Relaxed structures from a DFT study of Al(CH3CH(CH2)CH3)3Br adsorbed on Al-terminated γ-TiAl(110)

They can include metastable forms and reference structures, such as a clean host or a free molecule. Learned potentials proposed many of the starting structures, and made any amorphous part.

A slab (Al65BrC12H27Ti48), relaxed in rev-vdW-DF2 with the first 64 atoms held:
153
Lattice="13.8647 0 0 -4.3372 13.1689 0 0 0 30" pbc="T T F"
Al 5.795 0.823 6
Al 12.727 0.823 6
Al 3.519 2.469 6
Al 10.452 2.469 6
Al 1.244 4.115 6
Al 8.177 4.115 6
Al -1.031 5.761 6
Al 5.901 5.761 6
Al 3.626 7.407 6
Al 10.559 7.407 6
Al 1.351 9.054 6
Al 8.283 9.054 6
Al -0.924 10.7 6
Al 6.008 10.7 6
Al -3.2 12.346 6
Al 3.733 12.346 6
Ti 3.466 0 7.404
Ti 10.399 0 7.404
Ti 1.191 1.646 7.404
Ti 8.123 1.646 7.404
Ti -1.084 3.292 7.404
Ti 5.848 3.292 7.404
Ti 3.573 4.938 7.404
Ti 10.505 4.938 7.404
Ti 1.298 6.584 7.404
Ti 8.23 6.584 7.404
Ti -0.978 8.23 7.404
Ti 5.955 8.23 7.404
Ti -3.253 9.877 7.404
Ti 3.679 9.877 7.404
Ti 1.404 11.523 7.404
Ti 8.337 11.523 7.404
Al 5.795 0.823 8.808
Al 12.727 0.823 8.808
Al 3.519 2.469 8.808
Al 10.452 2.469 8.808
Al 1.244 4.115 8.808
Al 8.177 4.115 8.808
Al -1.031 5.761 8.808
Al 5.901 5.761 8.808
Al 3.626 7.407 8.808
Al 10.559 7.407 8.808
Al 1.351 9.054 8.808
Al 8.283 9.054 8.808
Al -0.924 10.7 8.808
Al 6.008 10.7 8.808
Al -3.2 12.346 8.808
Al 3.733 12.346 8.808
Ti 3.466 0 10.212
Ti 10.399 0 10.212
Ti 1.191 1.646 10.212
Ti 8.123 1.646 10.212
Ti -1.084 3.292 10.212
Ti 5.848 3.292 10.212
Ti 3.573 4.938 10.212
Ti 10.505 4.938 10.212
Ti 1.298 6.584 10.212
Ti 8.23 6.584 10.212
Ti -0.978 8.23 10.212
Ti 5.955 8.23 10.212
Ti -3.253 9.877 10.212
Ti 3.679 9.877 10.212
Ti 1.404 11.523 10.212
Ti 8.337 11.523 10.212
Al 5.79 0.822 11.631
Al 12.724 0.824 11.62
Al 3.509 2.461 11.636
Al 10.437 2.48 11.616
Al 1.236 4.103 11.637
Al 8.165 4.124 11.633
Al -1.031 5.753 11.633
Al 5.896 5.767 11.641
Al 3.63 7.406 11.643
Al 10.561 7.411 11.631
Al 1.363 9.046 11.636
Al 8.289 9.064 11.63
Al -0.911 10.69 11.622
Al 6.016 10.711 11.634
Al -3.195 12.342 11.619
Al 3.737 12.349 11.631
Ti 10.41 0.033 13.036
Ti 8.104 1.655 13.043
Ti 12.752 3.262 13.046
Ti 10.494 4.95 13.043
Ti -0.964 8.215 13.048
Ti -3.232 9.886 13.04
Ti 1.422 11.517 13.046
Ti 8.363 11.555 13.045
Ti -0.879 13.145 13.043
Ti 1.159 1.603 13.056
Ti 5.824 3.289 13.059
Ti 3.554 4.918 13.069
Ti 1.297 6.558 13.064
Ti 8.229 6.61 13.057
Ti 5.972 8.26 13.067
Ti 3.706 9.89 13.063
Al 10.416 2.493 14.343
Al 5.781 0.811 14.37
Al 3.49 2.436 14.374
Al 1.211 4.067 14.382
Al 8.158 4.13 14.364
Al -1.04 5.739 14.369
Al 5.895 5.772 14.374
Al 3.634 7.407 14.375
Al 10.566 7.421 14.369
Al 1.369 9.043 14.367
Al 8.308 9.091 14.371
Al -0.896 10.681 14.36
Al 6.046 10.752 14.381
Al -3.179 12.326 14.425
Al 3.749 12.364 14.369
Al 12.714 0.818 14.537
H -1.244 11.057 16.491
H -3.721 11.525 16.483
H -2.771 13.085 16.575
Br 12.31 0.989 16.995
C -3.026 12.138 17.105
H 7.466 8.827 17.159
H 1.271 2.217 17.277
H 9.012 9.718 17.263
H 7.113 11.313 17.367
C -1.762 11.358 17.452
H -2.689 9.384 17.573
H -0.523 13.142 17.652
C 8.093 9.458 17.812
H 2.161 3.617 17.93
C 1.383 2.869 18.158
H 5.381 9.714 18.16
C -2.052 10.045 18.179
C -0.741 12.212 18.201
H 0.427 3.405 18.288
C 7.334 10.705 18.271
H 0.204 11.664 18.335
H -1.117 9.507 18.398
Al 9.563 12.801 18.55
H 8.392 8.839 18.676
C 5.985 10.298 18.876
H -2.571 10.229 19.134
H 2.678 1.532 19.21
H 5.402 11.184 19.17
C 8.174 11.555 19.247
H -1.119 12.487 19.198
C 1.739 2.075 19.42
C 0.656 1.048 19.8
H 6.136 9.68 19.776
H 7.493 12.224 19.811
H 8.609 10.887 20.018
H -0.26 1.601 20.096
H 2.831 3.748 20.329
C 2.023 3.04 20.577
H 0.973 0.532 20.729
H 1.121 3.628 20.816
H 2.315 2.494 21.487

A slab (Al65BrC12H27Ti48), relaxed in rev-vdW-DF2 with the first 64 atoms held:
153
Lattice="13.8647 0 0 -4.3372 13.1689 0 0 0 30" pbc="T T F"
Al 5.795 0.823 6
Al 12.727 0.823 6
Al 3.519 2.469 6
Al 10.452 2.469 6
Al 1.244 4.115 6
Al 8.177 4.115 6
Al -1.031 5.761 6
Al 5.901 5.761 6
Al 3.626 7.407 6
Al 10.559 7.407 6
Al 1.351 9.054 6
Al 8.283 9.054 6
Al -0.924 10.7 6
Al 6.008 10.7 6
Al -3.2 12.346 6
Al 3.733 12.346 6
Ti 3.466 0 7.404
Ti 10.399 0 7.404
Ti 1.191 1.646 7.404
Ti 8.123 1.646 7.404
Ti -1.084 3.292 7.404
Ti 5.848 3.292 7.404
Ti 3.573 4.938 7.404
Ti 10.505 4.938 7.404
Ti 1.298 6.584 7.404
Ti 8.23 6.584 7.404
Ti -0.978 8.23 7.404
Ti 5.955 8.23 7.404
Ti -3.253 9.877 7.404
Ti 3.679 9.877 7.404
Ti 1.404 11.523 7.404
Ti 8.337 11.523 7.404
Al 5.795 0.823 8.808
Al 12.727 0.823 8.808
Al 3.519 2.469 8.808
Al 10.452 2.469 8.808
Al 1.244 4.115 8.808
Al 8.177 4.115 8.808
Al -1.031 5.761 8.808
Al 5.901 5.761 8.808
Al 3.626 7.407 8.808
Al 10.559 7.407 8.808
Al 1.351 9.054 8.808
Al 8.283 9.054 8.808
Al -0.924 10.7 8.808
Al 6.008 10.7 8.808
Al -3.2 12.346 8.808
Al 3.733 12.346 8.808
Ti 3.466 0 10.212
Ti 10.399 0 10.212
Ti 1.191 1.646 10.212
Ti 8.123 1.646 10.212
Ti -1.084 3.292 10.212
Ti 5.848 3.292 10.212
Ti 3.573 4.938 10.212
Ti 10.505 4.938 10.212
Ti 1.298 6.584 10.212
Ti 8.23 6.584 10.212
Ti -0.978 8.23 10.212
Ti 5.955 8.23 10.212
Ti -3.253 9.877 10.212
Ti 3.679 9.877 10.212
Ti 1.404 11.523 10.212
Ti 8.337 11.523 10.212
Al 5.789 0.819 11.632
Al 12.722 0.828 11.619
Al 3.511 2.458 11.635
Al 10.439 2.479 11.622
Al 1.239 4.105 11.63
Al 8.164 4.123 11.636
Al -1.033 5.758 11.631
Al 5.897 5.763 11.643
Al 3.632 7.402 11.641
Al 10.558 7.416 11.632
Al 1.362 9.045 11.633
Al 8.29 9.066 11.637
Al -0.91 10.689 11.616
Al 6.018 10.708 11.636
Al -3.197 12.345 11.62
Al 3.737 12.348 11.632
Ti 10.406 0.025 13.044
Ti 1.164 1.612 13.048
Ti 8.105 1.652 13.046
Ti 12.76 3.284 13.039
Ti 10.491 4.954 13.048
Ti -0.967 8.219 13.043
Ti -3.226 9.906 13.044
Ti 1.422 11.514 13.043
Ti -0.886 13.135 13.04
Ti 5.822 3.279 13.063
Ti 3.556 4.909 13.066
Ti 1.298 6.559 13.056
Ti 8.23 6.612 13.064
Ti 5.973 8.251 13.069
Ti 3.703 9.88 13.059
Ti 8.366 11.566 13.054
Al -0.89 10.676 14.344
Al 5.778 0.806 14.37
Al 12.705 0.846 14.425
Al 3.481 2.418 14.382
Al 10.423 2.49 14.358
Al 1.22 4.078 14.37
Al 8.158 4.126 14.367
Al -1.039 5.748 14.368
Al 5.894 5.762 14.376
Al 3.632 7.397 14.374
Al 10.567 7.431 14.369
Al 1.368 9.038 14.364
Al 8.316 9.104 14.382
Al 6.037 10.733 14.374
Al 3.746 12.357 14.37
Al -3.191 12.348 14.541
H 13.263 1.673 16.489
H 10.79 2.167 16.481
H 12.291 0.127 16.578
Br -2.856 12.118 17.004
C 12.558 1.071 17.109
H 2.123 4.321 17.134
H 2.334 1.817 17.259
H 8.085 11.033 17.343
C 11.303 1.868 17.447
H 0.534 3.53 17.354
H 12.246 3.835 17.548
H 10.046 0.098 17.664
C 1.512 3.714 17.827
H 4.22 3.278 17.961
H 7.173 9.662 18.027
C 10.267 1.035 18.199
C 2.22 2.409 18.194
C 11.605 3.184 18.162
C 7.984 10.382 18.227
H 9.326 1.593 18.316
H 8.926 9.814 18.319
H 10.676 3.732 18.38
Al -0.049 0.383 18.557
C 3.635 2.708 18.703
H 1.331 4.329 18.725
H 4.179 1.777 18.922
H 12.126 3.004 19.117
H 10.634 0.773 19.204
C 1.399 1.586 19.209
H 6.775 11.758 19.33
C 7.704 11.184 19.502
H 3.595 3.301 19.631
H 2.081 0.895 19.743
C 8.832 12.177 19.84
H 1.017 2.266 19.996
H 9.736 11.596 20.119
H 6.596 9.547 20.456
C 7.436 10.228 20.671
H 8.56 12.716 20.77
H 8.327 9.612 20.875
H 7.198 10.783 21.591

A slab (Al65BrC12H27Ti48), relaxed in rev-vdW-DF2 with the first 64 atoms held:
153
Lattice="13.8647 0 0 -4.3372 13.1689 0 0 0 30" pbc="T T F"
Al 5.795 0.823 6
Al 12.727 0.823 6
Al 3.519 2.469 6
Al 10.452 2.469 6
Al 1.244 4.115 6
Al 8.177 4.115 6
Al -1.031 5.761 6
Al 5.901 5.761 6
Al 3.626 7.407 6
Al 10.559 7.407 6
Al 1.351 9.054 6
Al 8.283 9.054 6
Al -0.924 10.7 6
Al 6.008 10.7 6
Al -3.2 12.346 6
Al 3.733 12.346 6
Ti 3.466 0 7.404
Ti 10.399 0 7.404
Ti 1.191 1.646 7.404
Ti 8.123 1.646 7.404
Ti -1.084 3.292 7.404
Ti 5.848 3.292 7.404
Ti 3.573 4.938 7.404
Ti 10.505 4.938 7.404
Ti 1.298 6.584 7.404
Ti 8.23 6.584 7.404
Ti -0.978 8.23 7.404
Ti 5.955 8.23 7.404
Ti -3.253 9.877 7.404
Ti 3.679 9.877 7.404
Ti 1.404 11.523 7.404
Ti 8.337 11.523 7.404
Al 5.795 0.823 8.808
Al 12.727 0.823 8.808
Al 3.519 2.469 8.808
Al 10.452 2.469 8.808
Al 1.244 4.115 8.808
Al 8.177 4.115 8.808
Al -1.031 5.761 8.808
Al 5.901 5.761 8.808
Al 3.626 7.407 8.808
Al 10.559 7.407 8.808
Al 1.351 9.054 8.808
Al 8.283 9.054 8.808
Al -0.924 10.7 8.808
Al 6.008 10.7 8.808
Al -3.2 12.346 8.808
Al 3.733 12.346 8.808
Ti 3.466 0 10.212
Ti 10.399 0 10.212
Ti 1.191 1.646 10.212
Ti 8.123 1.646 10.212
Ti -1.084 3.292 10.212
Ti 5.848 3.292 10.212
Ti 3.573 4.938 10.212
Ti 10.505 4.938 10.212
Ti 1.298 6.584 10.212
Ti 8.23 6.584 10.212
Ti -0.978 8.23 10.212
Ti 5.955 8.23 10.212
Ti -3.253 9.877 10.212
Ti 3.679 9.877 10.212
Ti 1.404 11.523 10.212
Ti 8.337 11.523 10.212
Al 5.788 0.819 11.632
Al 12.722 0.828 11.618
Al 3.51 2.458 11.635
Al 10.438 2.479 11.621
Al 1.239 4.105 11.63
Al 8.164 4.124 11.636
Al -1.034 5.759 11.631
Al 5.897 5.763 11.643
Al 3.632 7.402 11.641
Al 10.558 7.416 11.633
Al 1.362 9.045 11.633
Al 8.29 9.067 11.637
Al -0.911 10.69 11.617
Al 6.018 10.708 11.636
Al -3.197 12.345 11.621
Al 3.737 12.347 11.631
Ti 10.404 0.024 13.042
Ti 1.163 1.614 13.047
Ti 8.103 1.652 13.045
Ti 12.759 3.285 13.039
Ti 10.491 4.955 13.048
Ti -0.968 8.22 13.043
Ti -3.227 9.908 13.046
Ti 1.421 11.515 13.043
Ti -0.887 13.136 13.04
Ti 5.82 3.28 13.063
Ti 3.555 4.91 13.067
Ti 1.298 6.559 13.056
Ti 8.23 6.612 13.064
Ti 5.973 8.251 13.069
Ti 3.702 9.88 13.059
Ti 8.365 11.566 13.055
Al -0.891 10.678 14.346
Al 5.777 0.806 14.37
Al 12.702 0.846 14.421
Al 3.479 2.419 14.383
Al 10.421 2.49 14.356
Al 1.218 4.079 14.37
Al 8.157 4.127 14.366
Al -1.04 5.749 14.368
Al 5.893 5.763 14.375
Al 3.631 7.398 14.374
Al 10.566 7.431 14.369
Al 1.368 9.039 14.364
Al 8.315 9.104 14.383
Al 6.036 10.733 14.375
Al 3.745 12.358 14.37
Al -3.192 12.351 14.545
H 13.222 1.679 16.489
H 10.743 2.137 16.475
H 12.27 0.124 16.583
Br -2.862 12.154 17.01
C 12.525 1.071 17.112
H 2.023 4.371 17.115
H 2.316 1.873 17.276
H 0.46 3.524 17.304
C 11.259 1.854 17.444
H 8.066 11.056 17.357
H 12.17 3.837 17.528
H 10.026 0.068 17.673
C 1.417 3.749 17.799
H 4.135 3.412 17.989
H 7.167 9.679 18.044
C 11.541 3.18 18.148
C 10.233 1.013 18.201
C 2.164 2.475 18.199
C 7.977 10.401 18.24
H 9.284 1.559 18.311
H 8.922 9.836 18.319
H 10.603 3.715 18.363
Al -0.071 0.407 18.561
C 3.557 2.834 18.73
H 1.191 4.368 18.684
H 4.129 1.927 18.976
H 12.066 3.015 19.104
H 10.601 0.765 19.209
C 1.353 1.638 19.211
H 6.773 11.765 19.364
C 7.708 11.196 19.522
H 3.477 3.441 19.647
H 2.047 0.963 19.75
C 8.834 12.195 19.849
H 0.955 2.313 19.995
H 9.745 11.619 20.117
H 6.62 9.55 20.483
C 7.459 10.234 20.69
H 8.569 12.73 20.784
H 8.356 9.621 20.879
H 7.232 10.784 21.616

A slab (Al65BrC12H27Ti48), relaxed in rev-vdW-DF2 with the first 64 atoms held:
153
Lattice="13.8647 0 0 -4.3372 13.1689 0 0 0 30" pbc="T T F"
Al 5.795 0.823 6
Al 12.727 0.823 6
Al 3.519 2.469 6
Al 10.452 2.469 6
Al 1.244 4.115 6
Al 8.177 4.115 6
Al -1.031 5.761 6
Al 5.901 5.761 6
Al 3.626 7.407 6
Al 10.559 7.407 6
Al 1.351 9.054 6
Al 8.283 9.054 6
Al -0.924 10.7 6
Al 6.008 10.7 6
Al -3.2 12.346 6
Al 3.733 12.346 6
Ti 3.466 0 7.404
Ti 10.399 0 7.404
Ti 1.191 1.646 7.404
Ti 8.123 1.646 7.404
Ti -1.084 3.292 7.404
Ti 5.848 3.292 7.404
Ti 3.573 4.938 7.404
Ti 10.505 4.938 7.404
Ti 1.298 6.584 7.404
Ti 8.23 6.584 7.404
Ti -0.978 8.23 7.404
Ti 5.955 8.23 7.404
Ti -3.253 9.877 7.404
Ti 3.679 9.877 7.404
Ti 1.404 11.523 7.404
Ti 8.337 11.523 7.404
Al 5.795 0.823 8.808
Al 12.727 0.823 8.808
Al 3.519 2.469 8.808
Al 10.452 2.469 8.808
Al 1.244 4.115 8.808
Al 8.177 4.115 8.808
Al -1.031 5.761 8.808
Al 5.901 5.761 8.808
Al 3.626 7.407 8.808
Al 10.559 7.407 8.808
Al 1.351 9.054 8.808
Al 8.283 9.054 8.808
Al -0.924 10.7 8.808
Al 6.008 10.7 8.808
Al -3.2 12.346 8.808
Al 3.733 12.346 8.808
Ti 3.466 0 10.212
Ti 10.399 0 10.212
Ti 1.191 1.646 10.212
Ti 8.123 1.646 10.212
Ti -1.084 3.292 10.212
Ti 5.848 3.292 10.212
Ti 3.573 4.938 10.212
Ti 10.505 4.938 10.212
Ti 1.298 6.584 10.212
Ti 8.23 6.584 10.212
Ti -0.978 8.23 10.212
Ti 5.955 8.23 10.212
Ti -3.253 9.877 10.212
Ti 3.679 9.877 10.212
Ti 1.404 11.523 10.212
Ti 8.337 11.523 10.212
Al 5.809 0.812 11.613
Al 12.735 0.831 11.637
Al 3.518 2.471 11.621
Al 10.456 2.471 11.633
Al 1.238 4.12 11.624
Al 8.172 4.111 11.633
Al 5.894 5.75 11.634
Al -1.043 5.769 11.619
Al 3.623 7.399 11.63
Al 10.547 7.415 11.636
Al 1.349 9.052 11.629
Al 8.28 9.055 11.643
Al -0.925 10.707 11.632
Al 6.014 10.694 11.64
Al 3.743 12.338 11.632
Al -3.194 12.359 11.637
Ti 3.49 0.027 13.038
Ti 8.139 1.636 13.043
Ti -1.081 3.316 13.049
Ti 5.834 3.259 13.038
Ti 3.548 4.909 13.049
Ti 1.281 6.585 13.032
Ti -0.992 8.244 13.044
Ti 1.415 11.514 13.043
Ti 10.419 0 13.058
Ti 1.211 1.687 13.055
Ti 10.493 4.946 13.051
Ti 8.204 6.569 13.064
Ti 5.941 8.202 13.066
Ti -3.251 9.904 13.063
Ti 3.681 9.854 13.055
Ti 8.354 11.541 13.069
Al 5.829 0.8 14.341
Al 12.75 0.851 14.379
Al 10.461 2.477 14.373
Al 1.224 4.147 14.403
Al 8.16 4.096 14.373
Al 5.864 5.708 14.385
Al -1.05 5.778 14.353
Al 3.604 7.376 14.372
Al 10.543 7.418 14.366
Al 1.342 9.042 14.37
Al 8.277 9.053 14.376
Al -0.915 10.722 14.369
Al 6.014 10.688 14.375
Al 3.749 12.331 14.365
Al -3.167 12.396 14.384
Al 3.52 2.477 14.536
H 1.838 5.32 16.745
H -0.652 6.591 16.743
Br 3.913 2.074 16.933
H 0.765 3.896 16.933
H 5.122 4.786 17.182
H -1.428 5.022 17.169
H 5.279 7.295 17.216
H 1.003 1.157 17.397
C 1.337 4.672 17.494
C -0.913 5.909 17.577
H 3.623 6.731 17.571
H 7.271 5.901 17.761
C 4.66 6.738 17.941
H 1.36 7.433 18.061
C 5.192 5.319 18.157
H -1.632 6.451 18.215
H -4.226 12.985 18.161
C 0.941 0.529 18.303
C 0.358 5.519 18.338
H -2.459 13.123 18.368
H -0.59 2.799 18.507
C 6.68 5.365 18.524
Al 2.664 3.667 18.62
H 7.093 4.349 18.624
C 1.038 6.776 18.887
H 4.669 7.305 18.887
C 4.358 4.55 19.204
H 0.033 4.911 19.203
H 12.409 1.469 19.305
C -0.603 2.16 19.405
C 0.712 1.389 19.55
H 6.825 5.882 19.488
H 1.929 6.535 19.485
H 0.349 7.352 19.524
H 4.971 3.721 19.611
C 1.912 2.305 19.876
H 2.776 1.666 20.148
H 4.176 5.215 20.072
H -0.794 2.804 20.277
H 0.578 0.691 20.4
H 1.68 2.856 20.812
